Relaxed structures from a DFT study of atomic H adsorbed on Al/Sc-terminated Al3Sc(111) precovered with 13.8 Al per nm²

They can include metastable forms and reference structures, such as a clean host or a free molecule. Learned potentials proposed many of the starting structures, and made any amorphous part.

A slab (Al64HSc16), relaxed in rev-vdW-DF2 with the first 32 atoms held:
81
Lattice="11.5808 0 0 -5.7904 10.0292 0 0 0 25" pbc="T T F"
Sc 0 0 6
Al 2.895 0 6
Sc 5.79 0 6
Al 8.686 0 6
Al -1.448 2.507 6
Al 1.448 2.507 6
Al 4.343 2.507 6
Al 7.238 2.507 6
Sc -2.895 5.015 6
Al 0 5.015 6
Sc 2.895 5.015 6
Al 5.79 5.015 6
Al -4.343 7.522 6
Al -1.448 7.522 6
Al 1.448 7.522 6
Al 4.343 7.522 6
Al 1.448 0.836 8.364
Al 4.343 0.836 8.364
Al 7.238 0.836 8.364
Al 10.133 0.836 8.364
Sc 0 3.343 8.364
Al 2.895 3.343 8.364
Sc 5.79 3.343 8.364
Al 8.686 3.343 8.364
Al -1.448 5.85 8.364
Al 1.448 5.85 8.364
Al 4.343 5.85 8.364
Al 7.238 5.85 8.364
Sc -2.895 8.358 8.364
Al 0 8.358 8.364
Sc 2.895 8.358 8.364
Al 5.79 8.358 8.364
Al -0.004 1.694 10.739
Al -1.452 4.179 10.738
Al 1.431 4.172 10.743
Al 4.346 4.18 10.729
Al 7.22 4.173 10.738
Al -2.898 6.71 10.74
Sc -0.004 6.691 10.748
Al 2.892 6.709 10.735
Sc 5.786 6.687 10.744
Al -4.338 9.196 10.73
Al -1.462 9.189 10.74
Al 1.444 9.196 10.734
Al 4.326 9.192 10.736
Sc 2.894 1.677 10.76
Al 5.786 1.694 10.754
Sc 8.676 1.676 10.761
Sc -0.011 0.023 13.042
Sc 2.884 5.03 13.034
Sc 8.67 5.029 13.049
Sc 5.775 0 13.066
Al 1.435 2.529 13.207
Al 4.341 2.516 13.227
Al 7.21 2.517 13.248
Al 10.118 2.519 13.207
Al -0.008 5.02 13.185
Al 5.782 5.029 13.167
Al -4.344 7.544 13.165
Al -1.46 7.53 13.197
Al 1.446 7.529 13.182
Al 4.33 7.542 13.178
Al -2.913 10.019 13.167
Al 2.896 10.015 13.174
Al 1.465 0.884 15.535
Al 2.894 3.338 15.538
Al 8.647 3.32 15.546
Al -1.425 5.881 15.538
Al 1.431 5.872 15.54
Al 4.354 5.923 15.504
Al 7.231 5.922 15.524
Al -0.003 8.333 15.521
Al 5.774 8.359 15.513
Al 4.293 0.799 15.558
Al 7.263 0.811 15.551
Al 10.112 0.864 15.559
Al 5.804 3.421 15.649
Al 0.032 3.345 15.703
Al -2.858 8.344 15.69
Al 2.925 8.358 15.693
H 5.759 1.576 16.464

A slab (Al64HSc16), relaxed in rev-vdW-DF2 with the first 32 atoms held:
81
Lattice="11.5808 0 0 -5.7904 10.0292 0 0 0 25" pbc="T T F"
Sc 0 0 6
Al 2.895 0 6
Sc 5.79 0 6
Al 8.686 0 6
Al -1.448 2.507 6
Al 1.448 2.507 6
Al 4.343 2.507 6
Al 7.238 2.507 6
Sc -2.895 5.015 6
Al 0 5.015 6
Sc 2.895 5.015 6
Al 5.79 5.015 6
Al -4.343 7.522 6
Al -1.448 7.522 6
Al 1.448 7.522 6
Al 4.343 7.522 6
Al 1.448 0.836 8.364
Al 4.343 0.836 8.364
Al 7.238 0.836 8.364
Al 10.133 0.836 8.364
Sc 0 3.343 8.364
Al 2.895 3.343 8.364
Sc 5.79 3.343 8.364
Al 8.686 3.343 8.364
Al -1.448 5.85 8.364
Al 1.448 5.85 8.364
Al 4.343 5.85 8.364
Al 7.238 5.85 8.364
Sc -2.895 8.358 8.364
Al 0 8.358 8.364
Sc 2.895 8.358 8.364
Al 5.79 8.358 8.364
Al -0.003 1.685 10.742
Sc 2.889 1.677 10.733
Sc 8.684 1.674 10.738
Al -1.444 4.179 10.732
Al 1.428 4.173 10.737
Al 4.345 4.174 10.725
Al 7.22 4.171 10.737
Al -2.893 6.705 10.742
Al 2.889 6.707 10.739
Sc 5.784 6.686 10.747
Al -4.336 9.19 10.738
Al 1.443 9.197 10.746
Al 4.321 9.183 10.746
Al 5.789 1.682 10.758
Sc -0.003 6.695 10.77
Al -1.459 9.19 10.756
Sc 2.886 5.007 13.028
Sc 8.677 5.012 13.04
Sc -0.01 10.014 13.132
Sc 5.778 10.019 13.052
Al 2.885 0.005 13.151
Al 8.683 0.002 13.156
Al 1.436 2.502 13.18
Al 4.332 2.501 13.165
Al 7.231 2.507 13.182
Al 10.126 2.502 13.171
Al -0.007 4.985 13.193
Al 5.787 4.994 13.171
Al -4.338 7.514 13.181
Al -1.47 7.516 13.216
Al 1.458 7.511 13.225
Al 4.328 7.508 13.192
Al 10.109 0.835 15.546
Al 1.463 0.853 15.521
Al 4.292 0.888 15.513
Al 7.278 0.897 15.506
Al 2.87 3.304 15.507
Al 8.689 3.306 15.524
Al -1.434 5.814 15.518
Al 1.436 5.798 15.535
Al 4.381 5.839 15.514
Al 7.203 5.829 15.531
Al 5.789 8.287 15.516
Al -2.932 8.299 15.625
Al 2.989 8.296 15.638
Al 0.029 3.283 15.701
Al 5.821 3.341 15.684
Al -0.029 8.267 15.662
H 0.101 8.584 17.241

A slab (Al64HSc16), relaxed in rev-vdW-DF2 with the first 32 atoms held:
81
Lattice="11.5808 0 0 -5.7904 10.0292 0 0 0 25" pbc="T T F"
Sc 0 0 6
Al 2.895 0 6
Sc 5.79 0 6
Al 8.686 0 6
Al -1.448 2.507 6
Al 1.448 2.507 6
Al 4.343 2.507 6
Al 7.238 2.507 6
Sc -2.895 5.015 6
Al 0 5.015 6
Sc 2.895 5.015 6
Al 5.79 5.015 6
Al -4.343 7.522 6
Al -1.448 7.522 6
Al 1.448 7.522 6
Al 4.343 7.522 6
Al 1.448 0.836 8.364
Al 4.343 0.836 8.364
Al 7.238 0.836 8.364
Al 10.133 0.836 8.364
Sc 0 3.343 8.364
Al 2.895 3.343 8.364
Sc 5.79 3.343 8.364
Al 8.686 3.343 8.364
Al -1.448 5.85 8.364
Al 1.448 5.85 8.364
Al 4.343 5.85 8.364
Al 7.238 5.85 8.364
Sc -2.895 8.358 8.364
Al 0 8.358 8.364
Sc 2.895 8.358 8.364
Al 5.79 8.358 8.364
Al -0.003 1.686 10.745
Sc 2.886 1.673 10.742
Sc 8.681 1.673 10.75
Al -1.449 4.181 10.727
Al 1.426 4.173 10.738
Al 4.34 4.179 10.725
Al 7.215 4.165 10.73
Al -2.9 6.703 10.736
Al 2.891 6.709 10.736
Sc 5.789 6.685 10.743
Al -4.339 9.19 10.729
Al 1.441 9.199 10.741
Al 4.324 9.182 10.744
Al 5.785 1.684 10.75
Sc -0.011 6.697 10.77
Al -1.466 9.187 10.761
Sc 2.876 5.028 13.04
Sc 8.667 4.997 13.024
Sc -5.785 10.024 13.05
Sc 5.779 0.003 13.099
Al 4.334 2.533 13.145
Al 1.441 2.508 13.192
Al 7.223 2.507 13.2
Al 10.131 2.495 13.183
Al -0.015 4.99 13.181
Al 5.782 5.009 13.168
Al -4.33 7.512 13.166
Al 1.478 7.528 13.161
Al 4.341 7.524 13.183
Al -2.897 10.026 13.192
Al 2.896 10.027 13.186
Al -1.46 7.515 13.286
Al 1.536 0.817 15.545
Al 7.265 0.877 15.535
Al 4.386 1.073 15.505
Al 2.851 3.349 15.507
Al 8.69 3.303 15.533
Al -1.423 5.764 15.514
Al 1.415 5.836 15.545
Al 4.382 5.893 15.522
Al 7.282 5.919 15.536
Al 5.8 8.321 15.495
Al 10.124 0.828 15.559
Al 0.133 8.315 15.575
Al 0.043 3.251 15.691
Al 5.883 3.444 15.685
Al 2.98 8.339 15.689
Al -2.768 8.352 15.708
H -1.173 8.702 16.663

A slab (Al64HSc16), relaxed in rev-vdW-DF2 with the first 32 atoms held:
81
Lattice="11.5808 0 0 -5.7904 10.0292 0 0 0 25" pbc="T T F"
Sc 0 0 6
Al 2.895 0 6
Sc 5.79 0 6
Al 8.686 0 6
Al -1.448 2.507 6
Al 1.448 2.507 6
Al 4.343 2.507 6
Al 7.238 2.507 6
Sc -2.895 5.015 6
Al 0 5.015 6
Sc 2.895 5.015 6
Al 5.79 5.015 6
Al -4.343 7.522 6
Al -1.448 7.522 6
Al 1.448 7.522 6
Al 4.343 7.522 6
Al 1.448 0.836 8.364
Al 4.343 0.836 8.364
Al 7.238 0.836 8.364
Al 10.133 0.836 8.364
Sc 0 3.343 8.364
Al 2.895 3.343 8.364
Sc 5.79 3.343 8.364
Al 8.686 3.343 8.364
Al -1.448 5.85 8.364
Al 1.448 5.85 8.364
Al 4.343 5.85 8.364
Al 7.238 5.85 8.364
Sc -2.895 8.358 8.364
Al 0 8.358 8.364
Sc 2.895 8.358 8.364
Al 5.79 8.358 8.364
Al -0.004 1.689 10.74
Sc 2.892 1.675 10.734
Al 5.786 1.694 10.739
Sc 8.679 1.674 10.734
Al -1.447 4.175 10.74
Al 4.338 4.182 10.744
Al -2.9 6.701 10.748
Sc -0.006 6.686 10.749
Al -4.343 9.191 10.737
Al -1.47 9.187 10.739
Al 1.455 9.191 10.732
Al 4.326 9.185 10.745
Al 1.428 4.171 10.753
Al 7.221 4.175 10.75
Al 2.891 6.702 10.751
Sc 5.783 6.688 10.757
Sc 5.78 0.016 13.043
Sc 11.571 0.01 13.069
Al 10.122 2.501 13.15
Sc -2.894 5.019 13.084
Sc 2.868 5.02 13.091
Al 1.447 7.556 13.147
Al 2.894 0.004 13.158
Al 8.676 0.006 13.161
Al 1.443 2.5 13.166
Al 4.333 2.515 13.177
Al 7.231 2.515 13.189
Al -0.008 5.033 13.189
Al 5.782 5.018 13.197
Al -4.346 7.526 13.191
Al 4.324 7.532 13.214
Al -1.467 7.557 13.162
Al 1.51 0.817 15.529
Al 4.322 0.847 15.529
Al 10.075 0.82 15.543
Al 7.259 0.858 15.511
Al 2.906 3.276 15.532
Al 8.658 3.278 15.52
Al -1.476 5.997 15.508
Al 1.462 5.983 15.527
Al -0.018 8.359 15.498
Al 0.042 3.182 15.579
Al 4.368 5.883 15.561
Al 7.203 5.87 15.572
Al 5.783 8.332 15.559
Al 5.819 3.328 15.71
Al -2.895 8.378 15.703
Al 2.949 8.367 15.703
H 0.018 4.988 16.331

A slab (Al64HSc16), relaxed in rev-vdW-DF2 with the first 32 atoms held:
81
Lattice="11.5808 0 0 -5.7904 10.0292 0 0 0 25" pbc="T T F"
Sc 0 0 6
Al 2.895 0 6
Sc 5.79 0 6
Al 8.686 0 6
Al -1.448 2.507 6
Al 1.448 2.507 6
Al 4.343 2.507 6
Al 7.238 2.507 6
Sc -2.895 5.015 6
Al 0 5.015 6
Sc 2.895 5.015 6
Al 5.79 5.015 6
Al -4.343 7.522 6
Al -1.448 7.522 6
Al 1.448 7.522 6
Al 4.343 7.522 6
Al 1.448 0.836 8.364
Al 4.343 0.836 8.364
Al 7.238 0.836 8.364
Al 10.133 0.836 8.364
Sc 0 3.343 8.364
Al 2.895 3.343 8.364
Sc 5.79 3.343 8.364
Al 8.686 3.343 8.364
Al -1.448 5.85 8.364
Al 1.448 5.85 8.364
Al 4.343 5.85 8.364
Al 7.238 5.85 8.364
Sc -2.895 8.358 8.364
Al 0 8.358 8.364
Sc 2.895 8.358 8.364
Al 5.79 8.358 8.364
Al -0.003 1.688 10.739
Sc 2.893 1.675 10.735
Al 5.787 1.695 10.739
Sc 8.68 1.674 10.733
Al -1.448 4.175 10.74
Al 4.339 4.182 10.743
Al -2.899 6.701 10.749
Al -4.342 9.19 10.737
Al -1.471 9.186 10.739
Al 1.454 9.192 10.732
Al 4.326 9.185 10.744
Al 1.429 4.17 10.752
Al 7.222 4.175 10.751
Sc -0.006 6.686 10.75
Al 2.892 6.702 10.751
Sc 5.785 6.688 10.757
Sc 5.778 0.017 13.04
Sc 11.571 0.008 13.067
Al 10.122 2.5 13.15
Sc -2.893 5.018 13.086
Sc 2.869 5.021 13.089
Al 1.45 7.558 13.146
Al 2.893 0.003 13.159
Al 8.676 0.006 13.16
Al 1.442 2.5 13.166
Al 4.332 2.516 13.179
Al 7.229 2.514 13.186
Al -0.007 5.032 13.19
Al 5.782 5.017 13.197
Al -4.343 7.525 13.191
Al 4.328 7.53 13.212
Al -1.465 7.557 13.163
Al 1.503 0.813 15.526
Al 10.073 0.818 15.543
Al 4.317 0.852 15.532
Al 7.253 0.854 15.507
Al 2.879 3.281 15.537
Al 8.639 3.267 15.516
Al -1.477 5.998 15.509
Al 1.462 5.987 15.53
Al -0.016 8.364 15.497
Al 0.025 3.183 15.577
Al 4.37 5.883 15.562
Al 7.206 5.868 15.574
Al 5.788 8.331 15.557
Al 5.8 3.329 15.71
Al -2.892 8.38 15.705
Al 2.953 8.365 15.699
H -0.077 4.999 16.334
